Relaxed surfaces of Pb2Ti3O8 (C2/m)

Miller indices refer to the conventional cell with roughly a = 12.4 Å, b = 6.0 Å, c = 5.1 Å, beta = 109.7°. A slab's termination, or an adsorbate's site, needn't be the most stable one. Unless it was free, the lattice is the bulk crystal's, which may come from another functional.

A (100) slab (16 O, 4 Pb and 6 Ti atoms), relaxed in r2SCAN:
26
Lattice="5.1448 0 0 0 6.0065 0 0 0 25.2692" pbc="T T F"
Pb 3.008 0 7.462
O 4.973 0 8.604
O 2.153 1.586 8.73
O 4.738 3.003 8.743
O 2.153 4.42 8.73
Ti 0.481 1.462 9.716
Ti 3.082 3.003 9.74
Ti 0.481 4.544 9.716
O 1.366 3.003 10.709
O 1.059 0 10.833
O 4 1.646 10.791
O 4 4.36 10.791
Pb 3.056 0 12.092
Pb 5.137 3.003 13.177
O 1.99 3.003 14.436
O 4.194 1.357 14.478
O 4.194 4.65 14.478
O 1.682 0 14.56
Ti 5.111 0 15.529
Ti 2.567 1.541 15.553
Ti 2.567 4.465 15.553
O 3.455 0 16.526
O 0.896 1.417 16.539
O 0.896 4.589 16.539
O 3.221 3.003 16.666
Pb 0.041 3.003 17.807

A (31-1) slab (32 O, 8 Pb and 12 Ti atoms), relaxed in r2SCAN:
52
Lattice="7.2418 0 0 0.325 7.9019 0 0 0 26.6634" pbc="T T F"
O 4.551 4.679 7.734
O 7.447 5.334 7.79
O 4.694 7.476 7.892
Ti 5.838 5.988 8.328
Pb 0.875 3.263 8.575
Pb 1.955 6.833 8.634
Ti 5.073 0.829 9.048
O 5.874 2.54 9.023
O 3.33 2.085 9.11
Ti 4.3 3.808 9.263
O 6.79 7.507 9.276
O 2.59 4.852 9.701
O 5.528 5.137 9.97
O 1.685 0.13 10.713
O 4.514 0.57 10.771
Ti 2.88 1.651 10.988
O 1.371 2.902 11.051
O 3.92 3.277 11.379
Ti 2.508 4.542 11.7
Pb 5.799 6.59 11.756
Pb 6.554 2.316 11.956
O 3.471 6.08 12.144
O 0.954 5.636 12.184
Ti 2.006 7.37 12.469
O 2.857 0.931 12.801
O 0.116 0.435 13.064
O 2.375 4.029 13.599
O 6.876 3.532 13.862
Ti 0.81 4.995 14.195
O 6.587 6.286 14.52
O 1.862 6.73 14.479
Pb 3.179 2.147 14.707
Pb 4.259 5.775 14.907
Ti 7.549 7.823 14.963
O 5.812 1.187 15.284
O 1.12 1.562 15.613
Ti 6.853 2.812 15.675
O 5.219 3.894 15.892
O 0.806 4.333 15.951
O 4.529 7.228 16.693
O 7.468 7.513 16.962
Ti 5.433 0.656 17.4
O 3.268 4.858 17.388
O 3.859 1.923 17.64
O 6.403 2.378 17.554
Ti 4.66 3.634 17.615
Pb 0.861 5.532 18.029
Pb 1.616 1.2 18.089
Ti 4.22 6.377 18.335
O 5.364 4.889 18.772
O 2.611 7.031 18.874
O 5.507 7.687 18.929

A (22-1) slab (40 O, 10 Pb and 15 Ti atoms), relaxed in r2SCAN:
65
Lattice="6.895 0 0 -1.151 10.4383 0 0 0 26.0863" pbc="T T F"
O 1.397 0.981 7.314
O 5.408 6.18 7.401
Pb 0.981 6.52 7.372
O 3.384 3.04 7.471
Ti 1.813 2.687 8.045
O 4.412 9.483 8.076
Ti 4.886 7.614 8.345
O -0.209 8.406 8.285
Ti -0.792 10.314 8.317
O 1.029 4.39 8.418
Pb 5.093 4.095 8.579
O 2.911 7.272 8.662
O 6.259 1.516 8.908
Pb 3.962 0.02 9.564
O 1.964 2.412 9.9
O 3.397 4.899 10.082
O 4.993 7.145 10.129
O -0.196 10.396 10.059
Ti 1.678 4.261 10.527
Ti 3.102 6.844 10.461
Ti 0.065 1.651 10.605
O -0.169 3.506 10.893
O 1.297 6.107 10.957
O 2.675 8.639 11.1
Pb -0.14 8.355 11.225
O 5.225 1.039 11.286
O 2.129 4.043 12.327
Pb 5.135 4.309 12.414
O 0.574 1.103 12.487
O 3.463 6.588 12.492
O 4.937 9.125 12.723
Ti 5.743 0.564 13.014
Ti 3.128 8.422 13.043
Ti 1.663 5.841 13.072
O 1.319 7.718 13.363
O -0.063 5.302 13.599
O 2.792 10.255 13.594
Pb 2.271 2.096 13.673
O 5.277 2.362 13.759
O 2.182 5.366 14.801
Pb -0.499 8.489 14.862
O 3.581 8.204 14.986
O 6.109 0.298 15.13
O 0.681 2.899 15.194
Ti 0.447 4.754 15.481
Ti 5.729 2.144 15.559
Ti 3.154 9.999 15.625
O 4.01 1.506 16.004
O -0.444 6.448 16.027
O 1.263 9.699 15.957
O 5.442 3.993 16.186
Pb 3.445 6.385 16.522
O 1.147 4.889 17.179
O 3.345 9.571 17.424
Pb 2.314 2.31 17.508
O 6.377 2.015 17.669
Ti 1.37 9.23 17.741
Ti 0.152 6.53 17.77
O -0.43 8.437 17.801
Ti 5.594 3.718 18.042
O 1.844 7.36 18.01
O 4.023 3.365 18.615
O 1.998 0.225 18.686
Pb 5.274 10.323 18.714
O 6.01 5.424 18.772

A (110) slab (16 O, 4 Pb and 6 Ti atoms), relaxed in r2SCAN:
26
Lattice="5.1448 0 0 -2.096 6.5688 0 0 0 24.3598" pbc="T T F"
O 1.995 6.516 7.811
Pb 3.227 2.605 7.971
O 1.228 3.696 8.154
Ti 0.714 5.325 8.502
O -1.14 4.937 8.756
O 1.73 0.887 9.001
Ti 0.109 0 9.298
O 4.133 1.66 10.004
O 1.442 5.659 10.185
Ti 2.549 0.732 10.873
O -1.186 6.407 11.12
Pb -0.029 3.429 11.17
O 1.968 2.366 11.695
O 3.177 0.38 12.665
O -0.91 2.908 13.24
Pb 3.078 5.886 13.19
Ti 2.595 2.014 13.487
O 1.607 3.656 14.174
O 1.011 1.086 14.356
Ti -0.109 2.746 15.062
O 3.415 1.859 15.359
O -0.956 4.378 15.603
Ti 2.335 3.99 15.857
O 1.821 5.619 16.205
Pb 1.918 0.141 16.389
O 1.053 2.799 16.549

A (42-1) slab (40 O, 10 Pb and 15 Ti atoms), relaxed in r2SCAN:
65
Lattice="7.2418 0 0 -1.8409 11.7713 0 0 0 24.662" pbc="T T F"
Pb 3.847 2.398 7.707
O 5.009 10.231 7.655
O 0.966 1.539 7.814
O 0.525 8.165 7.973
O 5.503 3.885 8.134
O 4.838 7.588 8.313
O 5.671 1.057 8.385
Ti -0.098 2.996 8.412
O 1.153 4.203 8.388
Ti -1.011 8.938 8.452
Ti -1.553 11.71 8.458
Pb 2.294 9.822 8.674
O -0.085 10.65 8.919
Pb 1.147 6.286 9.363
O 4.023 2.517 9.981
Ti 4.627 7.232 10.029
O 6.187 5.825 10.122
O 6.647 2.878 10.241
Ti 5.182 4.3 10.16
O 3.639 5.455 10.213
O 7.066 0.099 10.27
Ti 5.441 1.117 10.287
O 3.07 8.339 10.335
O -1.242 8.557 10.3
O 2.394 11.45 10.485
Pb 1.967 2.09 11.014
Pb -1.058 10.336 11.785
O 4.989 4.263 12.039
O 1.889 6.635 12.163
O 4.4 7.085 12.221
O 5.433 1.03 12.251
Ti 3.349 5.403 12.276
Ti 2.91 8.317 12.331
O 2.227 3.832 12.411
O 1.42 9.549 12.441
Ti 2.471 11.23 12.387
O 3.931 9.999 12.499
O 2.672 0.6 12.623
Pb -0.364 6.298 12.877
Pb 5.694 2.772 13.648
O 3.426 5.184 14.177
O 2.75 8.294 14.327
O 1.014 1.985 14.422
Ti 2.219 3.746 14.375
O 0.594 4.763 14.392
O -0.18 8.077 14.362
O 2.181 11.178 14.449
Ti 2.479 0.563 14.502
O -0.367 10.809 14.54
Ti 1.192 9.402 14.633
O 3.638 2.345 14.681
Pb 4.673 10.347 15.299
O 5.905 5.984 15.743
Pb 3.525 6.812 15.988
Ti 0.132 4.924 16.204
Ti -0.411 7.695 16.21
O 6.508 0.659 16.274
Ti 0.517 1.867 16.25
O 1.989 3.806 16.277
O 0.982 9.045 16.349
O 2.158 0.977 16.528
O 5.295 8.469 16.689
O 6.694 3.324 16.849
Pb 3.814 2.465 16.955
O 0.811 6.402 17.007

A (11-1) slab (24 O, 6 Pb and 9 Ti atoms), relaxed in r2SCAN:
39
Lattice="6.895 0 0 -2.7149 6.7136 0 0 0 26.9773" pbc="T T F"
O 3.657 2.242 7.479
Pb 3.257 0.12 7.876
O 4.251 5.024 8.606
Ti 3.253 3.472 8.652
O 1.43 3.524 9.01
O 1.553 0.718 9.309
O 2.193 6.68 9.487
Ti 4.067 6.547 9.656
O 3.399 2.647 10.319
Ti 1.428 2.437 10.493
O -0.263 1.552 10.88
O 4.422 5.795 11.266
Pb 0.919 6.205 11.398
Pb 5.005 3.575 11.743
O 1.121 3.814 11.77
O 1.877 1.383 12.373
Ti 0.079 0.591 12.574
O 2.482 6.627 13.029
O 3.378 3.731 13.395
Ti 1.564 2.969 13.489
O -0.25 2.207 13.582
O -2.069 6.024 13.948
Ti 3.049 5.346 14.404
O 1.251 4.554 14.604
O 2.007 2.124 15.207
Pb 5.018 2.363 15.234
Pb -0.506 6.446 15.58
O 5.601 0.143 15.712
O 3.391 4.385 16.097
Ti 1.7 3.5 16.484
O -0.271 3.29 16.658
Ti 3.241 6.105 17.321
O -1.78 5.971 17.49
O 1.575 5.22 17.668
O 1.698 2.414 17.967
Ti -0.126 2.466 18.325
O 5.772 0.914 18.371
Pb -0.129 5.818 19.101
O -0.529 3.695 19.499

A (11-1) slab (40 O, 10 Pb and 15 Ti atoms), relaxed in r2SCAN:
65
Lattice="6.895 0 0 -2.7149 6.7136 0 0 0 34.7771" pbc="T T F"
O 3.676 2.244 7.488
Pb 3.256 0.126 7.868
O 4.262 5.026 8.617
Ti 3.267 3.473 8.66
O 1.439 3.526 8.998
O 1.554 0.717 9.315
O 2.191 6.674 9.481
Ti 4.067 6.546 9.669
O 3.398 2.655 10.33
Ti 1.421 2.444 10.482
O -0.277 1.566 10.874
O 4.415 5.806 11.281
Pb 0.894 6.195 11.359
Pb 4.986 3.597 11.778
O 1.126 3.809 11.764
O 1.871 1.368 12.357
Ti 0.05 0.638 12.577
O 2.432 6.64 13.014
O 3.355 3.8 13.394
Ti 1.651 2.964 13.466
O -0.237 2.201 13.602
O -2.162 6.111 14.012
Ti 2.994 5.465 14.436
O 1.23 4.448 14.69
O 2.134 2.098 15.146
Pb 5.112 2.36 15.321
Pb -0.478 6.568 15.569
O 5.258 0.098 15.743
O 3.453 4.452 16.165
Ti 1.642 3.497 16.432
O -0.096 2.827 16.874
O 0.71 0.073 17.267
Ti 3.128 5.938 17.389
O 1.366 5.088 17.51
O 2.172 2.334 17.903
Ti 0.433 1.665 18.346
O 5.518 0.709 18.612
O 3.713 5.063 19.034
Pb -0.161 5.307 19.208
Pb 3.858 2.802 19.456
O -0.058 3.063 19.631
O 0.846 0.713 20.087
Ti 3.262 6.41 20.341
O 1.522 5.765 20.765
O 2.312 2.96 21.175
Ti 0.424 2.198 21.311
O 5.615 1.362 21.384
O 3.824 5.235 21.763
Ti 2.026 4.524 22.2
O 0.205 3.794 22.42
O 0.95 1.352 23.013
Pb 3.985 1.564 22.999
Pb -1.533 5.68 23.418
O 1.841 6.069 23.496
O 2.353 3.595 23.904
Ti 0.655 2.718 24.295
O 5.572 2.506 24.447
Ti 2.189 5.329 25.108
O 4.065 5.201 25.296
O 0.521 4.444 25.462
O 0.637 1.636 25.779
Ti 5.703 1.688 26.117
O 4.708 0.135 26.16
Pb -1.181 5.036 26.909
O 5.295 2.917 27.289

A (021) slab (32 O, 8 Pb and 12 Ti atoms), relaxed in r2SCAN with the first 18 atoms held:
52
Lattice="7.2418 0 0 0.419 9.7674 0 0 0 24.712" pbc="T T F"
Pb 0.978 4.276 10.668
Ti 0.764 0.505 11.037
Ti 4.637 5.355 11.123
Ti 2.91 7.814 11.08
Pb 4.422 1.584 11.491
O 3.032 6.073 11.966
O 1.395 8.53 12.093
O 6.553 1.104 12.19
O 4.588 3.796 12.258
O 5.889 5.97 12.455
O 3.924 8.663 12.522
O 1.84 1.237 12.619
O 0.203 3.693 12.746
Pb 6.054 8.183 13.221
Ti 0.325 1.953 13.632
Ti 5.84 4.411 13.589
Ti 2.471 9.262 13.675
Pb 2.257 5.491 14.044
O 4.525 5.309 7.499
O 3.442 7.975 7.503
O 0.368 0.278 7.559
O 6.709 3.193 7.748
Pb 2.666 0.358 7.905
Ti 3.545 6.55 8.515
Pb 7.332 7.965 8.495
Ti 6.787 1.595 8.598
Ti 5.201 4 8.592
O 5.024 2.084 9.196
O 1.914 6.91 9.515
O 3.661 4.524 9.732
O 0.818 2.053 9.891
O 6.151 4.877 9.904
O 7.06 9.627 9.944
O 4.478 7.139 10.046
O 2.736 9.516 10.104
O 0.499 0.251 14.608
O 5.998 2.628 14.666
O 3.417 0.14 14.768
O 4.326 4.89 14.808
O 2.417 7.713 14.821
O 6.816 5.243 14.98
O 1.321 2.856 15.197
O 5.452 7.683 15.516
Ti 5.275 5.767 16.12
Ti 3.69 8.172 16.114
Pb 3.144 1.801 16.217
Ti 6.932 3.217 16.197
Pb 0.569 9.409 16.807
O 3.767 6.574 16.964
O 7.035 1.792 17.209
O 5.951 4.458 17.213
O 2.867 9.489 17.153
